Relaxed structures from a DFT study of the etch step (*O)3Si(OH) + HF(g) + NH3(g) → (*O)3SiF + H2O(g) + NH3(g) (HF replacing OH, with NH3 as the proton's relay) on amorphous SiO2 with 1.4 free OH per nm²

They can include metastable forms, forms that only their symmetry keeps from distorting, and reference structures, such as a clean host or a free molecule. Many lattices were held, and may come from another functional. Learned potentials proposed many of the starting structures, and made any amorphous part.

A slab (1 F, 12 H, 1 N, 58 O and 29 Si atoms), relaxed in r2SCAN+rVV10 with the first 34 atoms held:
101
Lattice="12.0481 0 0 -0.1842 12.0409 0 0 0 27.5" pbc="T T F"
H 6.495 8.504 6
H 1.397 2.37 6.221
H 5.891 4.253 6.189
H 11.44 11.547 6.235
O 0.269 11.591 6.618
O 0.771 2.226 6.933
O 8.161 3.645 7.092
H 10.633 4.226 7.212
Si 6.606 3.958 7.436
Si 6.571 8.685 7.449
Si 0.771 0.764 7.654
O 7.192 10.182 7.743
H 2.94 4.14 7.884
Si 9.444 3.98 8.027
O 5.941 2.668 8.148
O 7.549 7.546 8.092
O 5.076 8.57 8.086
O 2.237 0.405 8.21
O 6.488 5.182 8.481
O 9.145 0.083 8.704
O 11.695 0.874 8.784
O 9.067 5.368 8.81
O 3.884 10.753 8.875
O 9.703 2.679 8.951
Si 7.654 6.183 8.968
Si 7.948 10.878 9
Si 3.326 0.06 9.347
Si 10.2 1.178 9.301
Si 4.285 9.267 9.312
O 8.806 9.659 9.647
O 2.968 8.441 9.835
O 6.863 11.426 10.101
O 5.329 9.28 10.562
O 2.308 11.819 10.685
Si 2.979 4.293 9.356
O 3.063 5.887 9.526
Si 5.342 2.506 9.635
O 4.486 1.142 9.653
O 4.339 3.701 10.007
O 1.748 3.634 10.204
O 6.598 2.644 10.646
O 7.384 6.409 10.55
Si 2.86 7.041 10.609
O 10.462 1.074 10.869
O 1.409 6.8 11.293
Si 9.114 9.531 11.276
O 9.177 3.245 11.545
O 4.101 7.122 11.666
O 10.53 10.167 11.724
Si 7.071 11.624 11.682
Si 7.74 2.519 11.759
Si 1.379 3.321 11.767
O 9.016 7.997 11.783
O 8.116 0.939 11.866
Si 10.466 2.295 11.924
O 11.819 3.156 11.879
Si 7.735 7.016 12.005
Si 5.048 8.423 11.955
O 7.956 10.338 12.086
Si 2.032 0.295 12.163
O 2.105 1.933 12.23
O 6.455 7.878 12.535
O 0.313 11.919 12.496
O 5.792 11.922 12.644
O 1.807 4.625 12.674
Si 1.221 6.159 12.781
O 4.317 9.388 13.017
Si 11.343 10.759 13.009
O 8.051 5.897 13.136
O 7.222 2.984 13.192
O 10.221 1.584 13.333
O 2.828 11.639 13.256
O 11.767 6.089 13.384
O 0.238 9.558 13.548
O 1.959 7.305 13.698
Si 3.608 10.437 14.027
O 10.258 11.318 14.144
Si 9.336 0.516 14.227
Si 6.263 0.08 14.279
O 7.695 11.704 14.323
Si 1.202 8.576 14.419
Si 7.545 2.646 14.75
Si 8.267 5.682 14.743
O 2.473 9.56 14.875
O 4.858 11.169 14.869
O 6.259 1.578 14.985
Si 11.412 6.332 14.979
O 9.78 6.192 15.095
O 8.821 1.739 15.24
O 7.85 4.172 15.282
H 7.108 7.517 15.309
O 0.086 7.792 15.363
O 7.236 6.612 15.606
O 0.031 5.22 15.92
H 11.476 4.698 16.491
F 10.288 4.062 17.483
H 7.957 6.07 17.522
H 9.545 4.697 17.774
N 8.475 5.6 18.264
H 7.806 5.07 18.813
H 8.866 6.315 18.868

A slab (1 F, 12 H, 1 N, 58 O and 29 Si atoms), relaxed in r2SCAN+rVV10 with the first 34 atoms held:
101
Lattice="12.0481 0 0 -0.1842 12.0409 0 0 0 27.5" pbc="T T F"
H 6.495 8.504 6
H 1.397 2.37 6.221
H 5.891 4.253 6.189
H 11.44 11.547 6.235
O 0.269 11.591 6.618
O 0.771 2.226 6.933
O 8.161 3.645 7.092
H 10.633 4.226 7.212
Si 6.606 3.958 7.436
Si 6.571 8.685 7.449
Si 0.771 0.764 7.654
O 7.192 10.182 7.743
H 2.94 4.14 7.884
Si 9.444 3.98 8.027
O 5.941 2.668 8.148
O 7.549 7.546 8.092
O 5.076 8.57 8.086
O 2.237 0.405 8.21
O 6.488 5.182 8.481
O 9.145 0.083 8.704
O 11.695 0.874 8.784
O 9.067 5.368 8.81
O 3.884 10.753 8.875
O 9.703 2.679 8.951
Si 7.654 6.183 8.968
Si 7.948 10.878 9
Si 3.326 0.06 9.347
Si 10.2 1.178 9.301
Si 4.285 9.267 9.312
O 8.806 9.659 9.647
O 2.968 8.441 9.835
O 6.863 11.426 10.101
O 5.329 9.28 10.562
O 2.308 11.819 10.685
Si 3.085 4.284 9.36
O 3.182 5.88 9.507
O 4.478 1.13 9.641
Si 5.387 2.445 9.628
O 4.444 3.681 10.04
O 1.85 3.645 10.208
O 6.736 2.321 10.513
O 7.369 6.391 10.554
Si 2.881 7.024 10.58
O 10.386 1.075 10.879
O 1.409 6.745 11.197
Si 9.097 9.47 11.263
O 9.14 3.212 11.594
O 10.535 10.101 11.618
O 11.813 3.204 11.716
Si 1.38 3.34 11.739
O 4.087 7.115 11.672
Si 7.045 11.562 11.705
Si 7.719 2.478 11.757
O 8.986 7.95 11.781
Si 10.493 2.319 11.924
Si 7.718 6.948 12.045
Si 5.026 8.423 11.95
Si 1.973 0.297 12.14
O 7.945 10.293 12.084
O 8.161 0.872 12.177
O 2.052 1.936 12.236
O 0.247 11.922 12.407
O 6.427 7.872 12.537
O 5.726 11.879 12.588
O 1.745 4.639 12.683
Si 1.153 6.182 12.704
Si 11.237 10.792 12.916
O 6.88 3.06 12.96
O 4.26 9.376 13.001
O 7.945 5.87 13.204
O 11.68 6.155 13.246
O 2.738 11.625 13.246
O 10.367 1.658 13.359
O 1.868 7.36 13.601
O 0.127 9.636 13.574
Si 9.119 0.617 13.905
O 10.019 11.362 13.869
Si 3.524 10.421 14.001
Si 6.145 0.067 14.248
H 6.51 7.359 14.343
Si 1.102 8.606 14.363
O 7.547 11.709 14.391
Si 7.197 2.762 14.535
O 6.002 1.616 14.824
O 8.56 1.929 14.81
Si 11.257 6.408 14.83
O 4.75 11.157 14.847
O 9.659 6.351 14.896
O 2.394 9.546 14.852
Si 8.063 5.816 14.956
O 7.328 4.246 15.145
O 6.849 6.984 15.171
O 0.02 7.786 15.304
H 11.44 4.427 15.831
O 11.929 5.252 15.768
H 5.926 6.481 16.248
F 8.215 5.772 16.663
H 5.002 5.124 16.824
N 5.637 5.864 17.106
H 6.567 5.48 17.347
H 5.244 6.406 17.868

A slab (1 F, 12 H, 1 N, 58 O and 29 Si atoms), relaxed in r2SCAN+rVV10 with the first 34 atoms held:
101
Lattice="12.0481 0 0 -0.1842 12.0409 0 0 0 27.5" pbc="T T F"
H 6.495 8.504 6
H 1.397 2.37 6.221
H 5.891 4.253 6.189
H 11.44 11.547 6.235
O 0.269 11.591 6.618
O 0.771 2.226 6.933
O 8.161 3.645 7.092
H 10.633 4.226 7.212
Si 6.606 3.958 7.436
Si 6.571 8.685 7.449
Si 0.771 0.764 7.654
O 7.192 10.182 7.743
H 2.94 4.14 7.884
Si 9.444 3.98 8.027
O 5.941 2.668 8.148
O 7.549 7.546 8.092
O 5.076 8.57 8.086
O 2.237 0.405 8.21
O 6.488 5.182 8.481
O 9.145 0.083 8.704
O 11.695 0.874 8.784
O 9.067 5.368 8.81
O 3.884 10.753 8.875
O 9.703 2.679 8.951
Si 7.654 6.183 8.968
Si 7.948 10.878 9
Si 3.326 0.06 9.347
Si 10.2 1.178 9.301
Si 4.285 9.267 9.312
O 8.806 9.659 9.647
O 2.968 8.441 9.835
O 6.863 11.426 10.101
O 5.329 9.28 10.562
O 2.308 11.819 10.685
Si 3.07 4.283 9.362
O 3.161 5.879 9.502
O 4.479 1.13 9.639
Si 5.383 2.45 9.633
O 4.433 3.683 10.036
O 1.837 3.642 10.213
O 7.35 6.428 10.535
O 6.704 2.33 10.568
Si 2.88 7.023 10.581
O 10.378 1.065 10.88
O 1.411 6.753 11.207
Si 9.111 9.471 11.253
O 9.124 3.185 11.594
O 10.548 10.099 11.613
O 11.8 3.185 11.733
Si 1.367 3.339 11.747
O 4.103 7.1 11.656
Si 7.037 11.546 11.704
Si 7.706 2.465 11.804
O 8.995 7.959 11.794
Si 10.477 2.304 11.937
Si 5.03 8.411 11.95
Si 7.699 6.979 12.019
Si 1.986 0.297 12.146
O 7.957 10.286 12.083
O 8.149 0.843 12.21
O 2.048 1.935 12.237
O 0.262 11.907 12.427
O 6.441 7.896 12.535
O 5.72 11.842 12.594
O 1.724 4.64 12.686
Si 1.158 6.19 12.717
Si 11.261 10.768 12.917
O 4.234 9.365 12.976
O 6.927 3.018 13.056
O 7.981 5.834 13.09
O 2.759 11.63 13.248
O 11.689 6.203 13.276
O 10.349 1.605 13.356
O 1.894 7.362 13.604
O 0.122 9.599 13.581
Si 9.126 0.567 13.905
O 10.019 11.297 13.888
Si 3.524 10.404 13.994
Si 6.136 0.008 14.255
F 9.551 4.345 14.411
Si 1.137 8.599 14.381
O 7.537 11.582 14.391
Si 7.219 2.678 14.638
Si 8.383 5.491 14.673
H 7.998 9.825 14.761
O 6.015 1.525 14.861
O 8.553 1.775 14.889
Si 11.294 6.451 14.87
H 9.178 8.586 14.898
O 2.398 9.559 14.858
O 4.763 11.088 14.855
O 9.694 6.64 14.982
O 7.335 4.146 15.279
N 8.348 9.023 15.315
O 0.088 7.805 15.363
H 7.694 8.202 15.418
O 7.389 6.546 15.571
H 11.416 4.415 15.671
O 11.882 5.25 15.79
H 6.557 6.115 15.79
H 8.608 9.36 16.238

A slab (1 F, 12 H, 1 N, 58 O and 29 Si atoms), relaxed in r2SCAN+rVV10 with the first 34 atoms held:
101
Lattice="12.0481 0 0 -0.1842 12.0409 0 0 0 27.5" pbc="T T F"
H 6.495 8.504 6
H 1.397 2.37 6.221
H 5.891 4.253 6.189
H 11.44 11.547 6.235
O 0.269 11.591 6.618
O 0.771 2.226 6.933
O 8.161 3.645 7.092
H 10.633 4.226 7.212
Si 6.606 3.958 7.436
Si 6.571 8.685 7.449
Si 0.771 0.764 7.654
O 7.192 10.182 7.743
H 2.94 4.14 7.884
Si 9.444 3.98 8.027
O 5.941 2.668 8.148
O 7.549 7.546 8.092
O 5.076 8.57 8.086
O 2.237 0.405 8.21
O 6.488 5.182 8.481
O 9.145 0.083 8.704
O 11.695 0.874 8.784
O 9.067 5.368 8.81
O 3.884 10.753 8.875
O 9.703 2.679 8.951
Si 7.654 6.183 8.968
Si 7.948 10.878 9
Si 3.326 0.06 9.347
Si 10.2 1.178 9.301
Si 4.285 9.267 9.312
O 8.806 9.659 9.647
O 2.968 8.441 9.835
O 6.863 11.426 10.101
O 5.329 9.28 10.562
O 2.308 11.819 10.685
Si 2.938 4.271 9.356
O 3.011 5.87 9.491
O 4.483 1.146 9.648
Si 5.337 2.515 9.643
O 4.303 3.695 10.011
O 1.705 3.616 10.219
O 7.365 6.438 10.534
Si 2.865 7.025 10.579
O 6.551 2.68 10.698
O 10.378 1.066 10.882
O 1.423 6.789 11.285
Si 9.176 9.538 11.253
O 4.143 7.048 11.605
O 9.086 3.211 11.677
O 9.053 8.005 11.743
O 10.603 10.14 11.702
Si 7.066 11.576 11.687
Si 1.32 3.272 11.776
Si 7.616 2.54 11.904
O 11.763 3.091 11.928
Si 5.048 8.39 11.924
O 7.964 0.954 11.997
Si 10.377 2.243 11.994
Si 7.768 7.048 11.973
O 8.045 10.358 12.054
Si 2.046 0.258 12.183
O 2.091 1.909 12.249
O 6.452 7.855 12.526
O 0.336 11.879 12.536
O 5.764 11.634 12.632
O 1.781 4.59 12.684
Si 1.218 6.147 12.761
O 8.127 5.901 13.04
O 4.201 9.263 12.966
Si 11.36 10.712 13.034
O 6.996 3.044 13.295
O 2.853 11.591 13.261
O 10.161 1.484 13.38
H 5.652 4.367 13.436
O 11.764 6.13 13.353
O 0.257 9.485 13.544
O 2.001 7.242 13.703
H 4.095 4.755 13.964
H 5.308 5.91 14.023
Si 3.612 10.351 14.014
N 5.092 4.916 14.114
O 10.276 11.242 14.167
Si 9.276 0.399 14.281
O 7.717 11.475 14.324
Si 6.103 11.881 14.257
Si 1.246 8.538 14.42
Si 8.491 5.592 14.606
O 6.217 1.32 14.833
Si 7.462 2.642 14.917
O 8.552 4.038 14.924
O 2.484 9.511 14.894
O 4.881 10.939 14.874
H 5.42 4.56 15.042
O 9.816 6.431 15.041
Si 11.429 6.394 14.953
O 8.701 1.566 15.301
F 7.283 6.281 15.396
O 0.19 7.754 15.414
O -0.021 5.199 15.87
O 6.475 3.404 16.044
H 11.478 4.414 15.967
H 5.829 2.759 16.357

A slab (1 F, 12 H, 1 N, 58 O and 29 Si atoms), relaxed in r2SCAN+rVV10 with the first 34 atoms held:
101
Lattice="12.0481 0 0 -0.1842 12.0409 0 0 0 27.5" pbc="T T F"
H 6.495 8.504 6
H 1.397 2.37 6.221
H 5.891 4.253 6.189
H 11.44 11.547 6.235
O 0.269 11.591 6.618
O 0.771 2.226 6.933
O 8.161 3.645 7.092
H 10.633 4.226 7.212
Si 6.606 3.958 7.436
Si 6.571 8.685 7.449
Si 0.771 0.764 7.654
O 7.192 10.182 7.743
H 2.94 4.14 7.884
Si 9.444 3.98 8.027
O 5.941 2.668 8.148
O 7.549 7.546 8.092
O 5.076 8.57 8.086
O 2.237 0.405 8.21
O 6.488 5.182 8.481
O 9.145 0.083 8.704
O 11.695 0.874 8.784
O 9.067 5.368 8.81
O 3.884 10.753 8.875
O 9.703 2.679 8.951
Si 7.654 6.183 8.968
Si 7.948 10.878 9
Si 3.326 0.06 9.347
Si 10.2 1.178 9.301
Si 4.285 9.267 9.312
O 8.806 9.659 9.647
O 2.968 8.441 9.835
O 6.863 11.426 10.101
O 5.329 9.28 10.562
O 2.308 11.819 10.685
Si 2.93 4.276 9.356
O 2.993 5.874 9.501
Si 5.329 2.521 9.641
O 4.485 1.144 9.651
O 4.298 3.7 9.999
O 1.698 3.611 10.212
O 7.383 6.431 10.541
Si 2.863 7.03 10.592
O 6.545 2.687 10.701
O 10.366 1.054 10.882
Si 9.182 9.542 11.249
O 1.428 6.811 11.314
O 4.149 7.06 11.6
O 9.091 3.215 11.669
O 9.059 8.013 11.748
O 10.614 10.146 11.677
Si 7.071 11.585 11.68
Si 1.323 3.282 11.776
Si 7.617 2.554 11.892
O 11.763 3.075 11.92
Si 5.057 8.383 11.929
O 7.958 0.965 11.998
Si 10.38 2.24 11.984
Si 7.779 7.046 11.977
O 8.064 10.379 12.058
Si 2.05 0.276 12.176
O 2.097 1.918 12.242
O 6.479 7.875 12.528
O 0.334 11.905 12.526
O 5.772 11.651 12.636
O 1.747 4.596 12.675
Si 1.228 6.152 12.788
O 4.234 9.278 12.979
Si 11.383 10.713 13
O 8.181 5.923 13.063
O 7.053 3.042 13.316
O 2.859 11.603 13.255
O 10.143 1.482 13.376
O 11.774 6.145 13.397
O 0.297 9.505 13.495
O 2 7.26 13.727
Si 3.612 10.363 14.007
O 10.287 11.22 14.145
Si 9.3 0.365 14.263
O 7.716 11.472 14.336
Si 6.104 11.881 14.253
Si 1.25 8.56 14.413
Si 8.507 5.577 14.618
Si 7.501 2.553 14.84
O 6.24 1.33 14.856
O 2.488 9.537 14.897
O 4.879 10.967 14.881
O 8.621 3.988 14.964
Si 11.466 6.419 14.999
O 9.837 6.378 15.102
O 8.725 1.526 15.316
H 6.78 6.876 15.297
O 0.156 7.841 15.407
O 7.211 6.046 15.524
O 0.092 5.309 15.944
H 9.727 3.588 15.96
H 6.493 4.377 16.116
H 11.594 4.558 16.245
N 6.569 3.357 16.26
H 5.654 2.926 16.373
F 10.384 3.46 16.668
H 7.099 3.227 17.123

A slab (1 F, 12 H, 1 N, 58 O and 29 Si atoms), relaxed in r2SCAN+rVV10 with the first 34 atoms held:
101
Lattice="12.0481 0 0 -0.1842 12.0409 0 0 0 27.5" pbc="T T F"
H 6.495 8.504 6
H 1.397 2.37 6.221
H 5.891 4.253 6.189
H 11.44 11.547 6.235
O 0.269 11.591 6.618
O 0.771 2.226 6.933
O 8.161 3.645 7.092
H 10.633 4.226 7.212
Si 6.606 3.958 7.436
Si 6.571 8.685 7.449
Si 0.771 0.764 7.654
O 7.192 10.182 7.743
H 2.94 4.14 7.884
Si 9.444 3.98 8.027
O 5.941 2.668 8.148
O 7.549 7.546 8.092
O 5.076 8.57 8.086
O 2.237 0.405 8.21
O 6.488 5.182 8.481
O 9.145 0.083 8.704
O 11.695 0.874 8.784
O 9.067 5.368 8.81
O 3.884 10.753 8.875
O 9.703 2.679 8.951
Si 7.654 6.183 8.968
Si 7.948 10.878 9
Si 3.326 0.06 9.347
Si 10.2 1.178 9.301
Si 4.285 9.267 9.312
O 8.806 9.659 9.647
O 2.968 8.441 9.835
O 6.863 11.426 10.101
O 5.329 9.28 10.562
O 2.308 11.819 10.685
Si 2.929 4.276 9.356
O 2.993 5.874 9.499
Si 5.328 2.521 9.641
O 4.486 1.144 9.651
O 4.297 3.699 9.999
O 1.697 3.612 10.212
O 7.383 6.431 10.541
Si 2.864 7.029 10.591
O 6.545 2.688 10.699
O 10.365 1.054 10.883
Si 9.181 9.541 11.249
O 1.429 6.81 11.312
O 4.15 7.059 11.599
O 9.09 3.215 11.669
O 9.059 8.012 11.748
O 10.612 10.147 11.679
Si 7.07 11.583 11.68
Si 1.321 3.282 11.776
Si 7.615 2.553 11.89
O 11.761 3.073 11.922
Si 5.057 8.382 11.928
O 7.955 0.964 11.998
Si 10.378 2.239 11.985
Si 7.779 7.045 11.978
O 8.062 10.378 12.058
Si 2.05 0.276 12.176
O 2.096 1.919 12.242
O 6.478 7.874 12.528
O 0.333 11.906 12.526
O 5.77 11.649 12.636
O 1.744 4.596 12.676
Si 1.227 6.153 12.787
O 4.233 9.276 12.979
Si 11.382 10.715 13.001
O 8.18 5.922 13.065
O 7.05 3.041 13.314
O 2.858 11.602 13.255
O 10.139 1.483 13.377
O 11.771 6.15 13.392
O 0.297 9.507 13.495
O 1.999 7.26 13.726
Si 3.611 10.361 14.006
O 10.286 11.221 14.147
Si 9.298 0.365 14.264
O 7.715 11.471 14.335
Si 6.102 11.879 14.252
Si 1.249 8.561 14.413
Si 8.509 5.573 14.618
Si 7.497 2.552 14.838
O 6.236 1.329 14.854
O 2.487 9.536 14.898
O 4.878 10.964 14.881
O 8.62 3.984 14.963
Si 11.469 6.419 14.995
O 9.84 6.372 15.104
O 8.72 1.524 15.316
H 6.783 6.873 15.301
O 0.155 7.842 15.408
O 7.214 6.042 15.526
H 9.767 3.547 15.905
O 0.104 5.312 15.936
H 6.488 4.382 16.105
N 6.556 3.361 16.249
H 11.623 4.536 16.2
H 5.637 2.935 16.349
F 10.455 3.394 16.576
H 7.073 3.226 17.118

A slab (1 F, 12 H, 1 N, 58 O and 29 Si atoms), relaxed in r2SCAN+rVV10 with the first 34 atoms held:
101
Lattice="12.0481 0 0 -0.1842 12.0409 0 0 0 27.5" pbc="T T F"
H 6.495 8.504 6
H 1.397 2.37 6.221
H 5.891 4.253 6.189
H 11.44 11.547 6.235
O 0.269 11.591 6.618
O 0.771 2.226 6.933
O 8.161 3.645 7.092
H 10.633 4.226 7.212
Si 6.606 3.958 7.436
Si 6.571 8.685 7.449
Si 0.771 0.764 7.654
O 7.192 10.182 7.743
H 2.94 4.14 7.884
Si 9.444 3.98 8.027
O 5.941 2.668 8.148
O 7.549 7.546 8.092
O 5.076 8.57 8.086
O 2.237 0.405 8.21
O 6.488 5.182 8.481
O 9.145 0.083 8.704
O 11.695 0.874 8.784
O 9.067 5.368 8.81
O 3.884 10.753 8.875
O 9.703 2.679 8.951
Si 7.654 6.183 8.968
Si 7.948 10.878 9
Si 3.326 0.06 9.347
Si 10.2 1.178 9.301
Si 4.285 9.267 9.312
O 8.806 9.659 9.647
O 2.968 8.441 9.835
O 6.863 11.426 10.101
O 5.329 9.28 10.562
O 2.308 11.819 10.685
Si 3.052 4.282 9.359
O 3.128 5.877 9.518
O 4.48 1.135 9.643
Si 5.374 2.464 9.633
O 4.418 3.694 10.028
O 1.825 3.612 10.195
O 7.367 6.404 10.548
O 6.686 2.411 10.581
Si 2.868 7.03 10.592
O 10.395 1.058 10.875
O 1.404 6.767 11.238
Si 9.113 9.494 11.26
O 9.158 3.203 11.591
O 10.553 10.111 11.628
Si 1.389 3.312 11.741
O 4.089 7.114 11.669
Si 7.049 11.574 11.704
Si 7.73 2.481 11.786
O 11.823 3.169 11.756
O 9.001 7.969 11.779
Si 10.494 2.29 11.929
Si 7.703 7.012 12.01
Si 5.024 8.424 11.955
O 8.14 0.881 12.139
O 7.964 10.311 12.08
Si 1.994 0.283 12.153
O 2.076 1.919 12.237
O 0.269 11.905 12.433
O 6.431 7.887 12.525
O 5.738 11.868 12.609
O 1.79 4.617 12.656
Si 1.184 6.144 12.728
Si 11.278 10.76 12.935
O 4.253 9.371 13.003
O 7.021 3.069 13.078
O 7.989 5.886 13.137
O 10.344 1.601 13.349
O 11.715 6.056 13.295
O 2.756 11.612 13.259
O 0.155 9.584 13.563
O 1.876 7.309 13.654
O 10.083 11.304 13.939
Si 9.184 0.545 13.99
Si 3.534 10.407 14.022
Si 6.18 0.041 14.265
Si 1.114 8.568 14.391
O 7.585 11.658 14.375
Si 7.348 2.689 14.633
Si 8.215 5.682 14.745
O 6.105 1.587 14.874
Si 11.377 6.266 14.893
O 2.398 9.527 14.865
O 4.772 11.144 14.859
O 8.664 1.811 14.961
O 9.759 6.094 15.06
O 7.643 4.196 15.226
O -0.019 7.762 15.31
O 7.398 6.782 15.629
O 0.077 5.127 15.741
H 6.451 6.66 15.729
H 11.884 5.158 16.691
H 10.283 8.401 16.974
H 8.853 7.609 17.08
N 9.711 7.824 17.585
H 10.467 6.616 17.908
F 11.03 5.773 18.085
H 9.472 8.376 18.401

A slab (1 F, 7 H, 57 O and 29 Si atoms), relaxed in r2SCAN+rVV10 with the first 34 atoms held:
94
Lattice="12.0481 0 0 -0.1842 12.0409 0 0 0 27.5" pbc="T T F"
H 6.495 8.504 6
H 1.397 2.37 6.221
H 5.891 4.253 6.189
H 11.44 11.547 6.235
O 0.269 11.591 6.618
O 0.771 2.226 6.933
O 8.161 3.645 7.092
H 10.633 4.226 7.212
Si 6.606 3.958 7.436
Si 6.571 8.685 7.449
Si 0.771 0.764 7.654
O 7.192 10.182 7.743
H 2.94 4.14 7.884
Si 9.444 3.98 8.027
O 5.941 2.668 8.148
O 7.549 7.546 8.092
O 5.076 8.57 8.086
O 2.237 0.405 8.21
O 6.488 5.182 8.481
O 9.145 0.083 8.704
O 11.695 0.874 8.784
O 9.067 5.368 8.81
O 3.884 10.753 8.875
O 9.703 2.679 8.951
Si 7.654 6.183 8.968
Si 7.948 10.878 9
Si 3.326 0.06 9.347
Si 10.2 1.178 9.301
Si 4.285 9.267 9.312
O 8.806 9.659 9.647
O 2.968 8.441 9.835
O 6.863 11.426 10.101
O 5.329 9.28 10.562
O 2.308 11.819 10.685
Si 2.979 4.295 9.354
O 3.066 5.887 9.523
Si 5.34 2.507 9.634
O 4.485 1.142 9.652
O 4.335 3.699 10.007
O 1.745 3.639 10.203
O 6.594 2.646 10.646
O 7.394 6.401 10.554
Si 2.861 7.042 10.606
O 10.464 1.075 10.87
O 1.404 6.799 11.28
Si 9.112 9.529 11.278
O 9.172 3.248 11.541
O 4.095 7.122 11.669
O 10.529 10.166 11.726
Si 7.071 11.624 11.682
Si 7.736 2.519 11.757
Si 1.373 3.323 11.764
O 9.018 7.996 11.784
O 8.118 0.94 11.859
Si 10.459 2.298 11.92
O 11.812 3.161 11.881
Si 7.735 7.017 12.011
Si 5.047 8.422 11.956
O 7.957 10.34 12.086
Si 2.031 0.294 12.163
O 2.096 1.935 12.229
O 6.452 7.872 12.521
O 0.313 11.915 12.497
O 5.792 11.926 12.642
O 1.789 4.627 12.677
Si 1.211 6.166 12.767
O 4.308 9.392 13.008
Si 11.339 10.76 13.011
O 8.061 5.898 13.144
O 7.221 2.98 13.191
O 10.217 1.599 13.338
O 2.825 11.641 13.258
O 11.746 6.106 13.359
O 0.224 9.555 13.562
O 1.946 7.307 13.689
Si 3.609 10.437 14.026
O 10.259 11.331 14.143
Si 9.333 0.522 14.226
Si 6.26 0.078 14.279
O 7.696 11.719 14.315
Si 1.203 8.58 14.421
Si 8.289 5.669 14.742
Si 7.534 2.643 14.751
O 2.471 9.561 14.873
O 4.853 11.175 14.865
O 6.254 1.578 14.986
Si 11.422 6.345 14.959
O 9.81 6.12 15.117
O 8.823 1.75 15.246
O 7.842 4.172 15.279
O 0.092 7.783 15.371
F 7.342 6.659 15.52
O 0.123 5.255 15.895
H 11.749 4.4 16.013
